Relaxed structures from a DFT study of the reaction SiCl2* → SiCl* + Cl* on Si-terminated C54-TiSi2(111) precovered with 17.6 Si per nm²

They can include metastable forms and reference structures, such as a clean host or a free molecule. Learned potentials proposed many of the starting structures, and made any amorphous part.

A slab (Si72Ti24), relaxed in rev-vdW-DF2 with the first 30 atoms held:
96
Lattice="11.8869 0 0 -3.2621 11.4608 0 0 0 25" pbc="T T F"
Si 0.07 2.651 6
Si 6.014 2.651 6
Si 2.945 6.471 6
Si 8.889 6.471 6
Si -0.123 10.292 6
Si 5.82 10.292 6
Si 3.042 1.896 6.934
Si 8.986 1.896 6.934
Si -0.026 5.716 6.934
Si 5.917 5.716 6.934
Si 2.849 9.536 6.934
Si 8.792 9.536 6.934
Ti 5.072 0.384 7.256
Ti 11.016 0.384 7.256
Ti 2.004 4.204 7.256
Ti 7.947 4.204 7.256
Ti -1.065 8.024 7.256
Ti 4.879 8.024 7.256
Ti -0.968 3.448 8.19
Ti 4.975 3.448 8.19
Ti 1.907 7.269 8.19
Ti 7.85 7.269 8.19
Ti -1.162 11.089 8.19
Ti 4.782 11.089 8.19
Si 1.062 1.936 8.512
Si 7.005 1.936 8.512
Si 3.937 5.757 8.512
Si 9.88 5.757 8.512
Si 0.868 9.577 8.512
Si 6.812 9.577 8.512
Si 4 1.187 9.41
Si 9.929 1.207 9.417
Si 6.89 5.032 9.423
Si 0.948 5.053 9.397
Si -2.146 8.814 9.429
Si 3.795 8.845 9.427
Si 2.884 3.454 9.62
Si 8.838 3.454 9.704
Si 5.77 7.28 9.704
Si 2.715 11.122 9.733
Si 8.643 11.082 9.671
Si -0.168 7.287 9.754
Si 0.015 2.691 10.597
Si 5.996 2.688 10.64
Si 2.858 6.486 10.618
Si 8.771 6.498 10.695
Si -0.202 10.295 10.681
Si 5.762 10.339 10.682
Ti -1.069 4.973 10.899
Ti 2.001 1.144 10.979
Ti 4.896 4.972 11.003
Ti 7.738 8.788 11.025
Ti 7.986 1.172 11.107
Ti 1.808 8.79 11.078
Ti 10.938 0.445 11.875
Si 3.939 2.683 11.911
Ti 1.936 4.191 11.852
Ti 7.808 4.176 12.036
Ti 4.743 8.011 11.968
Si -2.229 10.354 12.044
Ti 4.969 0.361 12.059
Si 9.933 2.772 12.059
Ti -1.183 7.975 12.093
Si 3.736 10.342 12.097
Si 0.866 6.463 12.209
Si 6.791 6.553 12.212
Si 9.667 5.765 13.027
Si 0.87 2.062 13.081
Si 3.71 5.749 13.135
Si 6.725 9.874 13.136
Si -0.142 4.289 13.177
Si 0.776 9.703 13.245
Si 6.985 1.856 13.347
Si 5.558 4.117 13.329
Si 2.609 7.969 13.343
Si 2.737 0.469 13.438
Si 8.564 8.364 13.59
Si 9.358 1.07 13.786
Si 4.36 2.087 14.335
Si 9.177 3.539 14.316
Si 2.597 3.734 14.439
Si 4.78 9.437 14.397
Si -2.311 10.53 14.456
Si 2.859 10.941 14.509
Si 7.488 6.476 14.625
Si -0.249 6.704 14.601
Si 5.231 7.119 14.623
Si 11.575 1.028 14.916
Si 7.081 4.118 15.146
Si -0.641 8.983 15.09
Si -0.877 4.561 15.437
Si 1.976 7.023 15.423
Si 6.29 1.615 15.66
Si 3.787 5.506 15.774
Si 1.604 9.342 15.781
Si 0.829 2.908 15.99
